Relaxed structures from a DFT study of CHOH adsorbed on Al-terminated θ-CuAl2(001)

They can include metastable forms and reference structures, such as a clean host or a free molecule. Learned potentials proposed many of the starting structures, and made any amorphous part.

A slab (Al64CCu24H2O), relaxed in rev-vdW-DF2 with the first 48 atoms held:
92
Lattice="12.0884 0 0 0 12.0884 0 0 0 22.5" pbc="T T F"
Al 3.979 0.957 6
Al 10.023 0.957 6
Al 0.957 2.065 6
Al 7.001 2.065 6
Al 5.088 3.979 6
Al 11.132 3.979 6
Al 2.065 5.088 6
Al 8.11 5.088 6
Al 3.979 7.001 6
Al 10.023 7.001 6
Al 0.957 8.11 6
Al 7.001 8.11 6
Al 5.088 10.023 6
Al 11.132 10.023 6
Al 2.065 11.132 6
Al 8.11 11.132 6
Cu 0 0 7.218
Cu 6.044 0 7.218
Cu 3.022 3.022 7.218
Cu 9.066 3.022 7.218
Cu 0 6.044 7.218
Cu 6.044 6.044 7.218
Cu 3.022 9.066 7.218
Cu 9.066 9.066 7.218
Al 2.065 0.957 8.435
Al 8.11 0.957 8.435
Al 5.088 2.065 8.435
Al 11.132 2.065 8.435
Al 0.957 3.979 8.435
Al 7.001 3.979 8.435
Al 3.979 5.088 8.435
Al 10.023 5.088 8.435
Al 2.065 7.001 8.435
Al 8.11 7.001 8.435
Al 5.088 8.11 8.435
Al 11.132 8.11 8.435
Al 0.957 10.023 8.435
Al 7.001 10.023 8.435
Al 3.979 11.132 8.435
Al 10.023 11.132 8.435
Cu 0 0 9.653
Cu 6.044 0 9.653
Cu 3.022 3.022 9.653
Cu 9.066 3.022 9.653
Cu 0 6.044 9.653
Cu 6.044 6.044 9.653
Cu 3.022 9.066 9.653
Cu 9.066 9.066 9.653
Al 3.962 0.945 10.812
Al 10.018 0.959 10.798
Al 6.993 2.071 10.82
Al 5.092 3.953 10.817
Al 11.159 3.955 10.848
Al 2.062 5.09 10.793
Al 8.111 5.098 10.826
Al 3.956 6.988 10.824
Al 10.005 6.999 10.823
Al 0.948 8.125 10.816
Al 6.984 8.125 10.807
Al 5.088 10.023 10.839
Al 11.152 10.02 10.816
Al 2.078 11.145 10.807
Al 8.12 11.153 10.823
Al 0.953 2.073 10.885
Cu 0.009 0.013 12.109
Cu 3.005 3.003 12.112
Cu 9.073 3.044 12.142
Cu 6.02 6.027 12.122
Cu 12.059 6.057 12.13
Cu 3.032 9.07 12.13
Cu 9.074 9.086 12.118
Cu 6.04 12.08 12.128
Al 8.13 0.939 13.111
Al 5.068 2.047 13.131
Al 11.047 2 13.145
Al 6.924 3.914 13.093
Al 3.926 5.103 13.094
Al 9.909 5.205 13.07
Al 2.077 6.988 13.106
Al 8.062 7.045 13.136
Al 5.128 8.134 13.1
Al 11.185 8.194 13.092
Al 0.97 10.04 13.127
Al 6.979 9.988 13.102
Al 3.886 11.229 13.091
Al 10.002 11.177 13.098
Al 2.022 0.956 13.241
Al 1.064 4.146 13.175
C 0.242 2.834 14.471
O 1.27 1.769 14.865
H 1.969 2.196 15.402
H 11.882 3.192 15.41

A slab (Al64CCu24H2O), relaxed in rev-vdW-DF2 with the first 48 atoms held:
92
Lattice="12.0884 0 0 0 12.0884 0 0 0 22.5" pbc="T T F"
Al 3.979 0.957 6
Al 10.023 0.957 6
Al 0.957 2.065 6
Al 7.001 2.065 6
Al 5.088 3.979 6
Al 11.132 3.979 6
Al 2.065 5.088 6
Al 8.11 5.088 6
Al 3.979 7.001 6
Al 10.023 7.001 6
Al 0.957 8.11 6
Al 7.001 8.11 6
Al 5.088 10.023 6
Al 11.132 10.023 6
Al 2.065 11.132 6
Al 8.11 11.132 6
Cu 0 0 7.218
Cu 6.044 0 7.218
Cu 3.022 3.022 7.218
Cu 9.066 3.022 7.218
Cu 0 6.044 7.218
Cu 6.044 6.044 7.218
Cu 3.022 9.066 7.218
Cu 9.066 9.066 7.218
Al 2.065 0.957 8.435
Al 8.11 0.957 8.435
Al 5.088 2.065 8.435
Al 11.132 2.065 8.435
Al 0.957 3.979 8.435
Al 7.001 3.979 8.435
Al 3.979 5.088 8.435
Al 10.023 5.088 8.435
Al 2.065 7.001 8.435
Al 8.11 7.001 8.435
Al 5.088 8.11 8.435
Al 11.132 8.11 8.435
Al 0.957 10.023 8.435
Al 7.001 10.023 8.435
Al 3.979 11.132 8.435
Al 10.023 11.132 8.435
Cu 0 0 9.653
Cu 6.044 0 9.653
Cu 3.022 3.022 9.653
Cu 9.066 3.022 9.653
Cu 0 6.044 9.653
Cu 6.044 6.044 9.653
Cu 3.022 9.066 9.653
Cu 9.066 9.066 9.653
Al 6.968 8.153 10.737
Al 10.006 0.943 10.804
Al 0.957 2.087 10.819
Al 6.995 2.09 10.789
Al 5.108 3.985 10.792
Al 11.143 3.975 10.795
Al 2.067 5.088 10.822
Al 3.954 6.974 10.804
Al 0.936 8.122 10.826
Al 5.08 10.047 10.823
Al 11.133 10.021 10.828
Al 8.114 11.148 10.813
Al 2.087 11.16 10.803
Al 3.991 0.975 10.875
Al 8.099 5.081 10.875
Al 9.976 6.97 10.864
Cu 12.08 0.023 12.113
Cu 3.063 3.017 12.147
Cu 9.062 3.002 12.079
Cu 6.05 6.058 12.114
Cu 3.006 9.069 12.111
Cu 9.06 9.062 12.145
Cu 6.025 0.066 12.156
Cu 12.062 6.058 12.151
Al 2.082 0.932 13.114
Al 8.129 0.959 13.118
Al 11.153 2.11 13.088
Al 5.361 2.364 13.07
Al 0.945 3.95 13.111
Al 10.073 5.014 13.131
Al 3.982 5.098 13.124
Al 2.118 6.949 13.095
Al 5.047 8.158 13.081
Al 11.222 8.217 13.082
Al 0.971 10.069 13.128
Al 6.938 10.063 13.09
Al 3.928 11.159 13.121
Al 9.989 11.189 13.105
Al 7.707 7.388 13.271
Al 7.258 4.247 13.417
C 8.666 5.191 14.575
O 8.256 6.646 14.939
H 9.024 7.103 15.345
H 8.895 4.711 15.54
